Relaxed surfaces of Sc3IrO7 (C2221)

Miller indices refer to the conventional cell with roughly a = 7.2 Å, b = 10.1 Å, c = 7.0 Å. A slab's termination, or an adsorbate's site, needn't be the most stable one. Unless it was free, the lattice is the bulk crystal's, which may come from another functional.

A (011) slab with NH3 added as an adsorbate (H3Ir8NO56Sc24), relaxed in r2SCAN with the first 25 atoms held:
92
Lattice="7.1554 0 0 0 12.1355 0 0 0 25.3378" pbc="T T F"
O 2.302 7.143 6.048
O 3.585 9.858 6.071
O 5.192 7.244 6.3
O 1.152 0.71 6.355
O 5.573 0.965 6.485
O 3.634 4.195 6.634
O 7.092 10.13 6.728
Ir 3.584 8.148 6.912
Ir 7.125 1.842 7.135
Sc 1.865 10.899 7.126
Sc 5.209 11.037 7.131
Sc 3.81 2.186 7.307
Sc 1.982 5.145 7.322
Sc 5.213 5.227 7.382
Sc 6.87 8.221 7.367
O 1.51 3.098 7.602
O 3.485 0.006 7.699
O 5.696 3.18 7.712
O 0.05 6.014 7.809
O 2.148 8.942 7.992
O 3.561 6.477 8.052
O 4.973 9.033 8.051
O 0.017 1.816 9.049
O 1.522 11.251 9.119
O 5.675 11.298 9.079
O 3.69 2.155 9.332
O 2.183 4.917 9.37
O 7.041 8.275 9.397
O 5.148 5.096 9.487
Sc 3.323 0.018 9.904
Sc 1.73 2.948 9.875
Ir 0 0.094 9.993
Sc 5.568 3.037 10.001
Sc 0.155 6.007 9.963
Ir 3.562 6.183 9.995
Sc 1.617 9.234 10.065
Sc 5.408 9.384 10.087
O 1.938 7.171 10.468
O 4.775 7.489 10.606
O 0.131 4.002 10.665
O 3.482 10.165 10.69
O 1.599 0.937 10.81
O 7.126 10.543 10.935
O 5.916 1.143 10.999
O 2.442 3.04 11.821
O 3.481 5.84 11.881
O 5.19 3.341 12.08
O 6.97 6.249 12.107
O 3.741 0.246 12.198
O 1.172 8.857 12.16
O 5.537 9.212 12.333
Sc 1.757 6.964 12.678
Sc 5.136 7.167 12.731
Ir 0.017 10.182 12.815
Sc 3.807 10.387 12.849
Sc 2.074 1.214 12.857
Ir 3.554 4.167 12.86
Sc 6.897 4.281 12.942
Sc 5.344 1.318 12.986
O 3.387 8.135 13.347
O 1.636 11.214 13.328
O 0.188 2.037 13.481
O 5.809 11.47 13.478
O 1.859 4.956 13.593
O 4.969 5.272 13.74
O 3.701 2.486 13.889
O 1.243 7.25 14.684
O 0.004 9.84 14.755
O 5.542 7.524 14.911
O 2.291 0.89 15.145
O 6.9 4.228 15.079
O 3.739 10.328 15.066
O 5.231 1.141 15.342
Sc 3.262 8.092 15.345
Sc 1.716 11.006 15.41
Sc 0.292 1.996 15.472
Sc 5.662 11.206 15.529
Sc 1.527 5.239 15.61
Sc 5.324 5.491 15.713
Ir 3.571 2.217 15.808
Ir 7.138 8.187 15.899
O 3.374 6.186 16.038
O 1.861 3.228 16.174
O 0.203 12.117 16.235
O 4.623 3.581 16.437
O 1.668 9.035 16.448
O 7.087 6.477 16.74
O 6.019 9.272 16.875
N 3.272 1.653 17.834
H 2.477 1.021 17.899
H 4.075 1.235 18.292
H 3.02 2.511 18.319

A (011) slab with NH3 added as an adsorbate (H3Ir8NO56Sc24), relaxed in r2SCAN with the first 25 atoms held:
92
Lattice="7.1554 0 0 0 12.1355 0 0 0 25.3378" pbc="T T F"
O 2.302 7.143 6.048
O 3.585 9.858 6.071
O 5.192 7.244 6.3
O 1.152 0.71 6.355
O 5.573 0.965 6.485
O 3.634 4.195 6.634
O 7.092 10.13 6.728
Ir 3.584 8.148 6.912
Ir 7.125 1.842 7.135
Sc 1.865 10.899 7.126
Sc 5.209 11.037 7.131
Sc 3.81 2.186 7.307
Sc 1.982 5.145 7.322
Sc 5.213 5.227 7.382
Sc 6.87 8.221 7.367
O 1.51 3.098 7.602
O 3.485 0.006 7.699
O 5.696 3.18 7.712
O 0.05 6.014 7.809
O 2.148 8.942 7.992
O 3.561 6.477 8.052
O 4.973 9.033 8.051
O 0.017 1.816 9.049
O 1.522 11.251 9.119
O 5.675 11.298 9.079
O 3.69 2.161 9.328
O 2.181 4.929 9.371
O 7.046 8.276 9.399
O 5.143 5.097 9.485
Sc 3.326 0.018 9.911
Sc 1.727 2.954 9.859
Ir 0 0.092 9.988
Sc 5.569 3.039 9.992
Sc 0.158 6.01 9.966
Ir 3.567 6.189 9.996
Sc 1.617 9.244 10.079
Sc 5.411 9.385 10.089
O 1.948 7.18 10.477
O 0.127 4.009 10.65
O 4.792 7.482 10.606
O 3.486 10.157 10.682
O 1.594 0.946 10.792
O 7.129 10.545 10.948
O 5.914 1.145 10.986
O 2.427 3.069 11.795
O 3.508 5.846 11.887
O 5.198 3.347 12.071
O 6.984 6.244 12.118
O 3.729 0.249 12.163
O 1.168 8.872 12.189
O 5.54 9.209 12.342
Sc 1.77 6.976 12.682
Sc 5.155 7.159 12.746
Sc 2.044 1.205 12.834
Ir 3.562 4.164 12.846
Ir 7.154 10.197 12.84
Sc 3.827 10.399 12.858
Sc 5.354 1.312 12.955
Sc 6.913 4.272 12.958
O 3.407 8.13 13.34
O 1.604 11.249 13.332
O 0.185 2.077 13.453
O 5.778 11.487 13.476
O 1.882 4.966 13.612
O 3.643 2.441 13.79
O 4.985 5.242 13.766
O 1.278 7.279 14.688
O 7.119 9.882 14.788
O 5.567 7.526 14.912
O 3.715 10.342 15.02
O 2.267 0.987 15.093
O 6.945 4.224 15.118
O 5.251 1.302 15.266
Sc 3.273 8.133 15.331
Sc 1.714 11.09 15.405
Sc 0.311 2.016 15.462
Sc 1.546 5.328 15.628
Sc 5.599 11.32 15.604
Ir 3.598 2.423 15.693
Sc 5.35 5.509 15.743
Ir 7.154 8.218 15.903
O 3.402 6.214 16.04
O 0.179 0.038 16.197
O 1.964 3.262 16.234
O 1.675 9.08 16.447
O 4.639 3.592 16.596
O 7.123 6.488 16.726
O 6.029 9.221 16.927
N 4.731 11.63 17.765
H 4.169 0.321 17.937
H 4.234 10.818 18.119
H 5.576 11.719 18.321

A (011) slab with NH3 added as an adsorbate (H3Ir8NO56Sc24), relaxed in r2SCAN with the first 25 atoms held:
92
Lattice="7.1554 0 0 0 12.1355 0 0 0 25.3378" pbc="T T F"
O 2.302 7.143 6.048
O 3.585 9.858 6.071
O 5.192 7.244 6.3
O 1.152 0.71 6.355
O 5.573 0.965 6.485
O 3.634 4.195 6.634
O 7.092 10.13 6.728
Ir 3.584 8.148 6.912
Ir 7.125 1.842 7.135
Sc 1.865 10.899 7.126
Sc 5.209 11.037 7.131
Sc 3.81 2.186 7.307
Sc 1.982 5.145 7.322
Sc 5.213 5.227 7.382
Sc 6.87 8.221 7.367
O 1.51 3.098 7.602
O 3.485 0.006 7.699
O 5.696 3.18 7.712
O 0.05 6.014 7.809
O 2.148 8.942 7.992
O 3.561 6.477 8.052
O 4.973 9.033 8.051
O 0.017 1.816 9.049
O 1.522 11.251 9.119
O 5.675 11.298 9.079
O 3.69 2.158 9.332
O 2.188 4.922 9.37
O 7.045 8.277 9.396
O 5.144 5.096 9.487
Sc 3.323 0.026 9.917
Sc 1.726 2.953 9.864
Ir 0 0.092 9.986
Sc 5.571 3.039 9.999
Sc 0.151 6 9.973
Ir 3.566 6.185 9.997
Sc 1.619 9.237 10.064
Sc 5.413 9.382 10.086
O 1.945 7.171 10.475
O 0.126 4.008 10.639
O 4.789 7.482 10.608
O 3.486 10.161 10.685
O 1.591 0.943 10.801
O 7.133 10.541 10.93
O 5.917 1.142 10.993
O 2.417 3.064 11.808
O 3.507 5.839 11.887
O 5.199 3.343 12.082
O 6.982 6.242 12.125
O 3.728 0.253 12.176
O 1.183 8.867 12.167
O 5.543 9.212 12.334
Sc 1.769 6.968 12.681
Sc 5.153 7.156 12.747
Ir 0.016 10.187 12.814
Sc 3.808 10.405 12.833
Sc 2.023 1.213 12.856
Ir 3.562 4.156 12.852
Sc 5.366 1.321 12.969
Sc 6.917 4.259 13.007
O 3.402 8.135 13.344
O 1.624 11.238 13.325
O 0.164 2.089 13.498
O 5.801 11.484 13.468
O 1.885 4.973 13.615
O 3.64 2.427 13.804
O 4.971 5.244 13.775
O 1.264 7.285 14.691
O 7.152 9.864 14.747
O 5.562 7.534 14.908
O 3.736 10.351 15.038
O 2.259 0.986 15.129
O 6.949 4.29 15.129
O 5.209 1.236 15.331
Sc 3.279 8.141 15.339
Sc 1.731 11.079 15.411
Sc 5.638 11.243 15.516
Sc 0.341 1.975 15.585
Sc 1.546 5.35 15.62
Ir 3.62 2.416 15.711
Sc 5.341 5.525 15.746
Ir 7.146 8.236 15.902
O 3.397 6.24 16.051
O 2.011 3.304 16.197
O 0.172 12.1 16.187
O 1.668 9.083 16.442
O 4.637 3.621 16.621
O 7.108 6.532 16.758
O 6.002 9.306 16.857
N 6.918 2.391 17.796
H 5.994 2.821 17.802
H 6.878 1.508 18.291
H 0.412 2.998 18.279

A (011) slab with NH3 added as an adsorbate (H3Ir8NO56Sc24), relaxed in r2SCAN with the first 25 atoms held:
92
Lattice="7.1554 0 0 0 12.1355 0 0 0 25.3378" pbc="T T F"
O 2.302 7.143 6.048
O 3.585 9.858 6.071
O 5.192 7.244 6.3
O 1.152 0.71 6.355
O 5.573 0.965 6.485
O 3.634 4.195 6.634
O 7.092 10.13 6.728
Ir 3.584 8.148 6.912
Ir 7.125 1.842 7.135
Sc 1.865 10.899 7.126
Sc 5.209 11.037 7.131
Sc 3.81 2.186 7.307
Sc 1.982 5.145 7.322
Sc 5.213 5.227 7.382
Sc 6.87 8.221 7.367
O 1.51 3.098 7.602
O 3.485 0.006 7.699
O 5.696 3.18 7.712
O 0.05 6.014 7.809
O 2.148 8.942 7.992
O 3.561 6.477 8.052
O 4.973 9.033 8.051
O 0.017 1.816 9.049
O 1.522 11.251 9.119
O 5.675 11.298 9.079
O 3.689 2.161 9.329
O 2.185 4.924 9.37
O 7.043 8.274 9.398
O 5.145 5.101 9.486
Sc 3.325 0.019 9.91
Sc 1.727 2.953 9.862
Ir 0 0.093 9.988
Sc 5.569 3.04 9.989
Sc 0.154 6.009 9.965
Ir 3.566 6.189 9.998
Sc 1.618 9.24 10.071
Sc 5.415 9.387 10.095
O 1.943 7.174 10.473
O 4.785 7.489 10.611
O 0.126 4.009 10.652
O 3.485 10.157 10.682
O 1.593 0.944 10.796
O 7.141 10.542 10.944
O 5.909 1.146 10.983
O 2.419 3.066 11.802
O 3.5 5.848 11.887
O 5.189 3.35 12.067
O 6.978 6.246 12.116
O 3.729 0.245 12.172
O 1.184 8.868 12.174
O 5.551 9.221 12.353
Sc 1.763 6.97 12.681
Sc 5.153 7.17 12.748
Sc 2.033 1.195 12.845
Ir 3.555 4.165 12.846
Ir 0.033 10.2 12.835
Sc 3.787 10.388 12.85
Sc 5.344 1.319 12.95
Sc 6.903 4.273 12.957
O 3.396 8.133 13.34
O 1.635 11.237 13.339
O 0.163 2.082 13.456
O 5.818 11.5 13.471
O 1.876 4.966 13.618
O 3.641 2.443 13.793
O 4.981 5.246 13.762
O 1.251 7.274 14.687
O 0.012 9.886 14.779
O 5.547 7.54 14.911
O 3.742 10.337 15.024
O 2.22 1.016 15.08
O 6.935 4.227 15.12
O 5.193 1.255 15.278
Sc 3.267 8.131 15.332
Sc 0.289 2.021 15.466
Sc 1.756 11.131 15.525
Sc 5.634 11.268 15.502
Sc 1.531 5.329 15.631
Ir 3.574 2.421 15.694
Sc 5.335 5.506 15.741
Ir 7.136 8.227 15.904
O 3.389 6.215 16.037
O 0.131 0.052 16.199
O 1.95 3.265 16.252
O 1.657 9.028 16.474
O 4.633 3.589 16.584
O 7.09 6.498 16.731
O 6.006 9.298 16.877
N 2.54 11.472 17.725
H 2.981 0.221 17.952
H 3.103 10.72 18.107
H 1.648 11.452 18.212

A (011) slab with NH3 added as an adsorbate (H3Ir8NO56Sc24), relaxed in r2SCAN with the first 25 atoms held:
92
Lattice="7.1554 0 0 0 12.1355 0 0 0 25.3378" pbc="T T F"
O 2.302 7.143 6.048
O 3.585 9.858 6.071
O 5.192 7.244 6.3
O 1.152 0.71 6.355
O 5.573 0.965 6.485
O 3.634 4.195 6.634
O 7.092 10.13 6.728
Ir 3.584 8.148 6.912
Ir 7.125 1.842 7.135
Sc 1.865 10.899 7.126
Sc 5.209 11.037 7.131
Sc 3.81 2.186 7.307
Sc 1.982 5.145 7.322
Sc 5.213 5.227 7.382
Sc 6.87 8.221 7.367
O 1.51 3.098 7.602
O 3.485 0.006 7.699
O 5.696 3.18 7.712
O 0.05 6.014 7.809
O 2.148 8.942 7.992
O 3.561 6.477 8.052
O 4.973 9.033 8.051
O 0.017 1.816 9.049
O 1.522 11.251 9.119
O 5.675 11.298 9.079
O 3.691 2.157 9.331
O 2.179 4.919 9.369
O 7.041 8.275 9.398
O 5.151 5.096 9.486
Sc 3.323 0.014 9.901
Sc 1.732 2.951 9.87
Ir 0 0.093 9.993
Sc 5.569 3.04 9.992
Sc 0.162 6.009 9.961
Ir 3.565 6.182 9.997
Sc 1.618 9.232 10.069
Sc 5.409 9.382 10.09
O 1.941 7.173 10.471
O 4.779 7.49 10.615
O 0.134 3.999 10.669
O 3.482 10.164 10.691
O 1.599 0.94 10.803
O 7.131 10.546 10.943
O 5.915 1.145 10.997
O 2.442 3.045 11.824
O 3.477 5.835 11.883
O 5.192 3.346 12.066
O 6.976 6.243 12.111
O 3.74 0.245 12.193
O 1.163 8.851 12.163
O 5.535 9.218 12.343
Sc 1.758 6.962 12.679
Sc 5.139 7.167 12.721
Sc 2.077 1.226 12.842
Ir 0.017 10.186 12.825
Ir 3.564 4.161 12.86
Sc 6.903 4.27 12.934
Sc 3.805 10.39 12.857
Sc 5.339 1.322 12.974
O 1.639 11.201 13.332
O 3.391 8.124 13.354
O 0.172 2.043 13.49
O 5.804 11.478 13.505
O 1.866 4.945 13.603
O 4.986 5.261 13.735
O 3.748 2.495 13.909
O 1.257 7.235 14.696
O 0.016 9.833 14.763
O 5.554 7.522 14.908
O 2.29 0.88 15.026
O 6.908 4.21 15.098
O 3.742 10.318 15.069
Sc 3.269 8.083 15.349
O 5.198 1.119 15.437
Sc 1.723 10.999 15.434
Sc 0.296 2.005 15.487
Sc 1.541 5.223 15.611
Sc 5.669 11.178 15.556
Sc 5.356 5.509 15.692
Ir 3.523 2.083 15.848
Ir 7.151 8.18 15.904
O 3.392 6.171 16.053
O 1.887 3.195 16.209
O 0.214 12.131 16.183
O 1.675 9.023 16.456
O 4.631 3.637 16.593
O 7.095 6.471 16.741
O 6.028 9.268 16.874
H 4.11 3.887 17.367
N 3.309 1.401 17.637
H 4.016 0.874 18.132
H 2.527 1.677 18.218

A (011) slab with NH3 added as an adsorbate (H3Ir8NO56Sc24), relaxed in r2SCAN with the first 25 atoms held:
92
Lattice="7.1554 0 0 0 12.1355 0 0 0 25.3378" pbc="T T F"
O 2.302 7.143 6.048
O 3.585 9.858 6.071
O 5.192 7.244 6.3
O 1.152 0.71 6.355
O 5.573 0.965 6.485
O 3.634 4.195 6.634
O 7.092 10.13 6.728
Ir 3.584 8.148 6.912
Ir 7.125 1.842 7.135
Sc 1.865 10.899 7.126
Sc 5.209 11.037 7.131
Sc 3.81 2.186 7.307
Sc 1.982 5.145 7.322
Sc 5.213 5.227 7.382
Sc 6.87 8.221 7.367
O 1.51 3.098 7.602
O 3.485 0.006 7.699
O 5.696 3.18 7.712
O 0.05 6.014 7.809
O 2.148 8.942 7.992
O 3.561 6.477 8.052
O 4.973 9.033 8.051
O 0.017 1.816 9.049
O 1.522 11.251 9.119
O 5.675 11.298 9.079
O 3.69 2.155 9.332
O 2.182 4.917 9.37
O 7.041 8.275 9.396
O 5.148 5.095 9.487
Sc 3.323 0.018 9.904
Sc 1.73 2.949 9.875
Ir 0 0.094 9.993
Sc 5.568 3.037 10
Sc 0.155 6.007 9.962
Ir 3.562 6.183 9.995
Sc 1.618 9.234 10.065
Sc 5.409 9.383 10.086
O 1.938 7.171 10.467
O 4.775 7.489 10.607
O 0.13 4.002 10.665
O 3.483 10.165 10.69
O 1.599 0.937 10.81
O 7.128 10.543 10.935
O 5.916 1.143 10.999
O 2.442 3.04 11.82
O 3.482 5.84 11.88
O 5.19 3.341 12.08
O 6.97 6.249 12.108
O 3.74 0.246 12.197
O 1.173 8.856 12.159
O 5.537 9.211 12.334
Sc 1.757 6.964 12.677
Sc 5.136 7.165 12.73
Ir 0.016 10.181 12.815
Sc 3.808 10.387 12.848
Sc 2.073 1.214 12.858
Ir 3.554 4.167 12.859
Sc 6.897 4.28 12.943
Sc 5.343 1.318 12.987
O 3.388 8.135 13.347
O 1.635 11.214 13.326
O 0.186 2.04 13.481
O 5.809 11.47 13.478
O 1.859 4.956 13.593
O 4.968 5.271 13.74
O 3.696 2.484 13.886
O 1.245 7.251 14.685
O 0.001 9.84 14.755
O 5.544 7.524 14.91
O 2.29 0.89 15.142
O 6.9 4.229 15.081
O 3.739 10.329 15.066
O 5.233 1.144 15.339
Sc 3.261 8.093 15.344
Sc 1.715 11.008 15.409
Sc 0.285 1.998 15.473
Sc 5.662 11.208 15.528
Sc 1.528 5.242 15.61
Sc 5.324 5.493 15.713
Ir 3.57 2.219 15.806
Ir 7.138 8.188 15.899
O 3.375 6.187 16.039
O 1.862 3.231 16.174
O 0.202 12.116 16.233
O 4.623 3.581 16.436
O 1.668 9.037 16.448
O 7.087 6.479 16.741
O 6.018 9.271 16.875
N 3.268 1.686 17.835
H 2.518 1.005 17.913
H 4.091 1.344 18.319
H 2.949 2.547 18.272
